Relaxed surfaces of NiPt (P4/mmm)

Miller indices refer to the conventional cell with roughly a = 2.7 Å, c = 3.6 Å. A slab's termination, or an adsorbate's site, needn't be the most stable one. Unless it was free, the lattice is the bulk crystal's, which may come from another functional.

A (101) slab with O added as an adsorbate (Ni8OPt8, net moment 9.2 μB), relaxed in RPBE with the first 8 atoms held:
17
Lattice="2.7379 4.5719 0 -2.7379 4.5719 0 0 0 20.798" pbc="T T F"
Ni 0 2.89 5.912
Pt -1.369 5.207 5.872
Pt 1.369 5.207 5.872
Ni 0 7.462 5.912
Ni 0 1.279 8.052
Pt -1.369 3.567 8.075
Pt 1.369 3.567 8.075
Ni 0 5.851 8.052
Ni -0.017 4.222 10.219
Pt 1.369 6.49 10.214
Ni 0.017 8.794 10.219
Pt -1.369 6.527 10.295
Pt 1.369 4.752 12.357
Ni -0.006 2.498 12.497
Pt -1.369 4.886 12.456
Ni 0.006 7.07 12.497
O -1.369 3.176 13.567
